Relaxed crystal structures

Mg2Zr (P-3m1), relaxed in PBEsol:
{"group": "P-3m1", "cell": {"a": 3.182, "c": 15.383}, "sites": [["Zr", "2d", "1/3", "2/3", 0.0802], ["Mg", "2d", "1/3", "2/3", 0.7494], ["Mg", "2d", "1/3", "2/3", 0.4173]]}

ScH2 (Fm-3m), no spin, relaxed in r2SCAN:
{"group": "Fm-3m", "cell": {"a": 4.767}, "sites": [["Sc", "4a", 0, 0, 0], ["H", "8c", 0.25, 0.25, 0.25]]}

Ba6Mg23 (Fm-3m), relaxed in PBEsol:
{"group": "Fm-3m", "cell": {"a": 15.05}, "sites": [["Ba", "24e", 0.2122, 0, 0], ["Mg", "4b", 0.5, 0.5, 0.5], ["Mg", "24d", 0, 0.25, 0.25], ["Mg", "32f", 0.3777, 0.3777, 0.3777], ["Mg", "32f", 0.1764, 0.1764, 0.1764]]}

Ca6Mg23 (Fm-3m), relaxed in PBEsol:
{"group": "Fm-3m", "cell": {"a": 14.467}, "sites": [["Ca", "24e", 0.2029, 0, 0], ["Mg", "4b", 0.5, 0.5, 0.5], ["Mg", "24d", 0, 0.25, 0.25], ["Mg", "32f", 0.3795, 0.3795, 0.3795], ["Mg", "32f", 0.1714, 0.1714, 0.1714]]}

ScMg7 (Fm-3m), no spin, relaxed in r2SCAN:
{"group": "Fm-3m", "cell": {"a": 9.045}, "sites": [["Sc", "4a", 0, 0, 0], ["Mg", "4b", 0.5, 0.5, 0.5], ["Mg", "24d", 0, 0.25, 0.25]]}

Sc2Mg7 (R3m), relaxed in r2SCAN:
{"group": "R3m", "cell": {"a": 9.632, "c": 15.627}, "sites": [["Sc", "3a", 0, 0, 0.1667], ["Sc", "9b", 0.1104, 0.8896, -0.0011], ["Mg", "9b", 0.4452, 0.5548, -0.0036], ["Mg", "9b", 0.7761, 0.2239, -0.0005], ["Mg", "3a", 0, 0, 0.4903], ["Mg", "3a", 0, 0, 0.8335], ["Mg", "18c", 0.3334, -0.0003, 0.1652]]}

Y2Mg7 (R3m), relaxed in r2SCAN:
{"group": "R3m", "cell": {"a": 9.949, "c": 16.119}, "sites": [["Y", "3a", 0, 0, 0.1715], ["Y", "9b", 0.1151, 0.8849, -0.0068], ["Mg", "9b", 0.4501, 0.5499, -0.0053], ["Mg", "9b", 0.7729, 0.2271, -0.0045], ["Mg", "3a", 0, 0, 0.4784], ["Mg", "3a", 0, 0, 0.8238], ["Mg", "18c", 0.3374, -0.0056, 0.162]]}

Lu2Mg7 (R3m), relaxed in r2SCAN:
{"group": "R3m", "cell": {"a": 9.791, "c": 15.884}, "sites": [["Lu", "3a", 0, 0, 0.1695], ["Lu", "9b", 0.1126, 0.8874, -0.0032], ["Mg", "9b", 0.4471, 0.5529, -0.0035], ["Mg", "9b", 0.7744, 0.2256, -0.0019], ["Mg", "3a", 0, 0, 0.4859], ["Mg", "3a", 0, 0, 0.8296], ["Mg", "18c", 0.3353, -0.0026, 0.1641]]}
